Relaxed structures: Pm-3m YAg(111) on Fm-3m Au(111)

1 cell of YAg(111) on 3 of Au(111), with [1-10] along [1-21]; the film is strained by −1.4% and −1.4% in the plane and +1.3% along its normal. The learned potential PET-MAD placed the film on the substrate, for up to three pairs of terminations. DFT then relaxed up to 6 Å on each side of the interface, with the rest of the substrate held and the rest of the film rigid, and the same atoms of each slab alone.

The interface (6 Ag, 15 Au and 6 Y atoms), relaxed in r2SCAN+rVV10:
27
Lattice="0 5.0357 0 -4.361 -2.5178 0 0 0 38.4" pbc="T T F"
Au -4.359 -0.842 7.505
Au -2.906 1.676 7.505
Au -1.452 4.194 7.505
Au -2.907 -0.004 9.933
Au -1.454 2.514 9.933
Au 0 5.032 9.933
Au -2.907 -1.679 12.304
Au -1.454 0.839 12.304
Au 0 3.357 12.304
Au -2.921 1.791 14.619
Au -1.378 4.137 14.613
Au -0.107 1.621 14.919
Au -2.69 0.189 16.733
Au -0.4 1.271 17.913
Au -1.833 3.79 18.881
Y -3.327 1.339 19.277
Ag -0.451 1.378 20.748
Y -1.882 3.865 21.72
Ag -3.338 1.342 22.583
Y -0.43 1.37 23.807
Ag -1.89 3.878 24.817
Y -3.344 1.36 25.873
Ag -0.436 1.363 26.976
Y -1.891 3.88 27.945
Ag -3.344 1.362 29.003
Y -0.435 1.363 30.09
Ag -1.887 3.884 30.814

The strained slab of Pm-3m YAg(111) alone (6 Ag and 6 Y atoms), relaxed in r2SCAN+rVV10:
12
Lattice="0 5.0357 0 -4.361 -2.5178 0 0 0 25.6" pbc="T T F"
Y -3.346 1.365 7.205
Ag -0.438 1.368 8.242
Y -1.899 3.874 9.266
Ag -3.35 1.359 10.255
Y -0.44 1.364 11.366
Ag -1.888 3.891 12.404
Y -3.342 1.374 13.46
Ag -0.434 1.376 14.562
Y -1.889 3.893 15.531
Ag -3.342 1.376 16.59
Y -0.433 1.377 17.676
Ag -1.885 3.897 18.4

The interface (6 Ag, 15 Au and 6 Y atoms), relaxed in r2SCAN+rVV10:
27
Lattice="0 5.0357 0 -4.361 -2.5178 0 0 0 36" pbc="T T F"
Au -4.359 -0.842 6.522
Au -2.906 1.676 6.522
Au -1.452 4.194 6.522
Au -2.907 -0.004 8.95
Au -1.454 2.514 8.95
Au 0 5.032 8.95
Au -2.907 -1.679 11.321
Au -1.454 0.839 11.321
Au 0 3.357 11.321
Au -4.356 -0.843 13.687
Au -1.459 -0.843 13.679
Au -2.907 1.68 13.684
Au -0.062 -0.025 16.109
Au -2.903 0.06 16.121
Au -1.413 2.478 16.108
Ag -2.915 3.349 18.27
Y -0.008 3.346 18.708
Ag -1.461 0.841 20.001
Y -2.916 3.351 21.152
Ag -0.005 3.356 22.134
Y -1.453 0.852 23.182
Ag -2.907 -1.666 24.237
Y -4.358 0.853 25.3
Ag -1.453 0.858 26.441
Y -2.911 -1.664 27.418
Ag -0.006 3.374 28.36
Y -1.461 0.86 29.444

The strained slab of Pm-3m YAg(111) alone (6 Ag and 6 Y atoms), relaxed in r2SCAN+rVV10:
12
Lattice="0 5.0357 0 -4.361 -2.5178 0 0 0 25.6" pbc="T T F"
Ag -2.923 -1.681 7.25
Y -0.018 3.35 7.872
Ag -1.472 0.832 8.931
Y -2.926 -1.687 10.08
Ag -0.018 3.349 11.02
Y -1.472 0.832 12.133
Ag -2.925 -1.686 13.188
Y -0.016 3.351 14.251
Ag -1.472 0.839 15.392
Y -2.93 -1.684 16.369
Ag -0.025 3.355 17.311
Y -1.48 0.84 18.395
